Relaxed surfaces of VBe2 (P63/mmc)

Miller indices refer to the conventional cell with roughly a = 4.4 Å, c = 7.0 Å. A slab's termination, or an adsorbate's site, needn't be the most stable one. Unless it was free, the lattice is the bulk crystal's, which may come from another functional.

A (10-13) slab (96 Be and 48 V atoms, net moment 1.1 μB), relaxed in r2SCAN:
144
Lattice="8.6955 0 0 2.1739 13.3417 0 0 0 26.5819" pbc="T T F"
Be 2.173 13.339 7.398
Be 2.187 3.114 7.645
Be 6.508 3.115 7.644
V 4.345 6.399 8.069
V 8.698 6.405 8.066
Be 3.263 8.718 8.217
Be 5.42 8.701 8.213
Be 7.623 8.702 8.214
Be 9.78 8.719 8.218
V 2.174 10.999 8.222
Be 6.52 5.084 8.35
V 6.522 10.906 8.291
Be 2.175 5.083 8.351
V 4.312 12.586 8.41
V 8.731 12.586 8.41
Be 1.097 1.519 8.504
Be 3.246 1.488 8.508
Be 5.45 1.489 8.508
Be 7.598 1.519 8.504
V 4.348 3.772 8.583
V 8.696 3.785 8.578
Be 2.174 7.102 9.101
Be 6.521 7.099 9.103
Be 4.344 10.211 9.269
Be 8.699 10.212 9.27
Be 6.522 13.219 9.437
Be 2.174 13.238 9.506
V 2.17 3.206 9.97
V 6.525 3.206 9.97
Be 1.065 5.489 10.16
Be 3.285 5.488 10.16
Be 5.411 5.488 10.159
Be 7.63 5.489 10.16
V 4.345 7.765 10.18
V 8.698 7.765 10.181
Be 4.348 1.902 10.313
Be 8.695 1.917 10.323
V 2.174 9.369 10.318
V 6.521 9.372 10.3
Be 3.237 11.647 10.448
Be 5.462 11.646 10.441
Be 7.581 11.647 10.441
Be 9.807 11.648 10.449
V 2.167 0.57 10.583
V 6.528 0.57 10.583
Be 4.348 3.927 11.114
Be 8.695 3.935 11.12
Be 2.174 6.974 11.292
Be 6.522 6.974 11.292
Be 8.694 10.011 11.45
Be 4.349 10.011 11.45
V 4.347 0.004 12.025
V 8.696 0.02 12.041
Be 1.113 2.304 12.147
Be 3.236 2.299 12.14
Be 5.459 2.298 12.14
Be 7.582 2.303 12.147
V 2.174 4.589 12.231
V 6.522 4.59 12.231
V 4.348 6.158 12.343
V 8.695 6.161 12.343
Be 4.349 12.043 12.309
Be 8.695 12.044 12.309
Be 3.286 8.446 12.411
Be 5.41 8.447 12.409
Be 7.633 8.446 12.41
Be 9.757 8.445 12.413
V 2.173 10.75 12.582
V 6.523 10.751 12.588
Be 2.175 0.743 13.128
Be 6.521 0.742 13.128
Be 4.347 3.775 13.289
Be 8.696 3.782 13.293
Be 2.173 6.813 13.454
Be 6.523 6.814 13.454
V 4.349 10.148 13.999
V 8.694 10.147 13.994
V 4.348 1.395 14.239
V 8.695 1.398 14.239
Be 3.235 12.452 14.171
Be 5.461 12.453 14.169
Be 7.584 12.452 14.172
Be 9.807 12.451 14.173
Be 2.173 8.855 14.273
Be 6.523 8.854 14.273
V 2.174 2.967 14.351
V 6.521 2.966 14.351
Be 1.112 5.257 14.442
Be 3.234 5.252 14.435
Be 5.461 5.253 14.435
Be 7.584 5.258 14.442
V 4.347 7.536 14.541
V 8.696 7.552 14.557
Be 2.173 10.886 15.132
Be 6.523 10.887 15.132
Be 2.174 0.582 15.29
Be 6.521 0.582 15.29
Be 4.348 3.621 15.462
Be 8.695 3.629 15.468
V 2.181 6.986 15.999
V 6.515 6.986 15.999
Be 3.285 9.251 16.133
Be 5.41 9.25 16.133
Be 7.636 9.251 16.141
Be 9.755 9.252 16.141
Be 4.348 5.639 16.259
Be 8.695 5.654 16.269
V 4.347 11.529 16.264
V 8.696 11.526 16.281
Be 1.063 2.068 16.422
Be 3.283 2.067 16.421
Be 5.413 2.067 16.422
Be 7.632 2.068 16.423
V 2.177 13.133 16.402
V 6.519 13.133 16.401
V 2.177 4.35 16.612
V 6.518 4.35 16.612
Be 4.348 7.659 17.076
Be 8.695 7.679 17.145
Be 2.177 10.686 17.313
Be 6.518 10.686 17.312
Be 2.174 0.454 17.481
Be 6.522 0.457 17.479
V 4.348 3.771 18.004
V 8.696 3.784 17.999
Be 3.251 6.037 18.078
Be 5.446 6.037 18.078
Be 1.102 6.068 18.074
Be 7.593 6.067 18.074
Be 2.173 2.473 18.231
Be 6.523 2.472 18.232
V 2.21 8.312 18.172
V 6.486 8.312 18.172
V 8.695 9.992 18.291
V 4.348 9.899 18.36
Be 3.259 12.18 18.365
Be 5.437 12.179 18.364
Be 7.594 12.196 18.368
Be 9.797 12.197 18.369
V 4.345 1.151 18.516
V 8.699 1.157 18.513
Be 2.161 4.442 18.937
Be 6.535 4.441 18.938
Be 4.348 7.558 19.184

A (11-23) slab (112 Be and 56 V atoms, net moment 9 μB), relaxed in r2SCAN:
168
Lattice="10.3496 0 0 4.8703 14.029 0 0 0 25.7667" pbc="T T F"
Be 4.853 13.97 7.422
Be 2.199 0.138 7.746
V 8.903 4.802 7.68
V 6.055 11.777 7.674
Be 6.898 1.312 7.838
V 3.066 2.517 7.825
Be 9.825 7.156 7.768
V 10.684 9.542 7.827
Be 11.18 3.75 7.85
Be 4.097 8.321 7.86
Be 8.434 10.742 7.85
Be 2.43 5.04 8.179
Be 10.039 12.038 8.194
V 4.602 0.471 8.424
V 12.209 7.482 8.437
Be 0.815 1.655 8.485
Be 5.507 2.787 8.546
Be 4.139 6.35 8.5
Be 8.411 8.668 8.511
Be 11.768 13.354 8.505
Be 13.106 9.801 8.582
V 14.002 12.176 8.557
V 6.372 5.171 8.659
Be 7.605 2.982 8.941
Be 4.848 9.984 8.973
V 8.846 0.744 9.184
V 6.084 7.739 9.187
Be 9.779 3.116 9.284
Be 4.149 4.293 9.278
V 10.636 5.51 9.338
Be 8.36 6.638 9.284
Be 7.021 10.122 9.283
Be 11.765 11.308 9.291
V 7.888 12.521 9.328
Be 5.625 13.631 9.329
Be 2.456 0.948 9.709
Be 10.058 7.971 9.716
V 1.876 3.407 9.927
V 9.469 10.422 9.937
Be 4.133 2.308 10.071
Be 8.374 4.652 10.09
Be 2.731 5.798 10.096
Be 11.731 9.326 10.083
Be 5.612 11.643 10.101
Be 10.347 12.811 10.104
V 6.382 1.134 10.176
V 3.638 8.154 10.2
Be 4.889 5.958 10.487
Be 12.505 12.953 10.487
V 6.102 3.758 10.776
V 13.71 10.753 10.791
Be 4.117 0.227 10.879
Be 8.381 2.577 10.907
Be 7.038 6.109 10.863
Be 11.722 7.245 10.882
V 7.889 8.483 10.943
Be 5.634 9.585 10.917
Be 14.635 13.099 10.866
V 10.645 1.462 10.951
Be 10.06 3.934 11.284
Be 7.312 10.951 11.282
Be 11.722 5.261 11.64
V 9.457 6.39 11.598
Be 8.979 12.282 11.643
V 6.722 13.401 11.598
Be 8.374 0.595 11.688
Be 2.721 1.75 11.698
Be 5.631 7.618 11.701
Be 10.318 8.769 11.695
V 3.652 4.12 11.786
V 11.248 11.132 11.793
Be 4.881 1.902 12.095
Be 12.488 8.927 12.093
V 3.351 6.693 12.4
V 10.964 13.717 12.394
Be 7.023 2.036 12.476
Be 1.376 3.201 12.472
Be 5.636 5.556 12.527
Be 4.28 9.067 12.478
Be 8.977 10.218 12.458
Be 13.241 12.565 12.515
V 7.896 4.421 12.569
V 5.158 11.441 12.582
Be 7.305 6.896 12.883
Be 14.915 13.91 12.883
V 9.453 2.35 13.184
Be 8.975 8.235 13.24
V 6.714 9.37 13.198
Be 1.37 1.226 13.252
Be 5.634 3.573 13.309
Be 10.331 4.725 13.289
Be 13.235 10.59 13.295
Be 7.588 11.755 13.291
V 3.647 0.074 13.373
V 11.26 7.099 13.366
Be 2.123 4.864 13.674
Be 9.729 11.889 13.672
V 3.362 2.659 13.973
V 10.959 9.671 13.981
Be 5.631 1.509 14.124
Be 4.293 5.022 14.072
Be 8.98 6.173 14.066
Be 13.238 8.53 14.127
Be 11.89 12.041 14.069
Be 6.237 13.197 14.078
V 7.889 0.39 14.169
V 5.153 7.401 14.169
Be 7.299 2.84 14.485
Be 4.551 9.857 14.482
Be 8.977 4.207 14.85
V 6.722 5.308 14.824
V 14.315 12.329 14.816
Be 10.325 0.692 14.901
Be 2.888 6.546 14.885
Be 7.572 7.682 14.904
Be 6.23 11.214 14.859
Be 10.494 13.564 14.888
V 11.251 3.038 14.975
V 8.509 10.033 14.991
Be 2.106 0.838 15.279
Be 9.722 7.833 15.28
V 10.973 5.637 15.567
V 8.228 12.657 15.59
Be 4.264 0.98 15.663
Be 8.999 2.148 15.665
Be 2.88 4.465 15.684
Be 11.88 7.993 15.671
Be 6.237 9.139 15.677
Be 10.478 11.483 15.695
V 5.142 3.369 15.83
V 12.735 10.384 15.839
Be 4.553 5.82 16.05
Be 12.155 12.844 16.058
Be 8.985 0.16 16.438
V 6.723 1.27 16.438
V 3.974 8.281 16.429
Be 2.846 2.483 16.475
Be 7.59 3.669 16.484
Be 6.25 7.153 16.482
Be 10.461 9.498 16.488
Be 4.832 10.675 16.482
V 8.526 6.052 16.579
V 5.764 13.047 16.582
Be 9.763 3.807 16.794
Be 7.006 10.809 16.826
V 8.239 8.62 17.107
V 0.609 1.615 17.209
Be 1.505 3.99 17.184
Be 9.104 11.004 17.221
Be 2.842 0.437 17.261
Be 6.2 5.124 17.255
V 2.402 6.309 17.33
Be 10.472 7.441 17.267
Be 13.796 12.136 17.282
V 10.009 13.32 17.343
Be 4.572 1.753 17.573
Be 12.181 8.751 17.588
Be 6.177 3.049 17.916
V 3.927 4.249 17.94
Be 10.514 5.47 17.907
Be 13.781 10.041 17.916
V 11.545 11.274 17.941
Be 7.713 12.479 17.928
Be 4.786 6.635 17.998
Be 12.412 13.653 18.02
V 8.555 2.014 18.093
V 5.708 8.989 18.087
Be 14.629 13.85 18.345
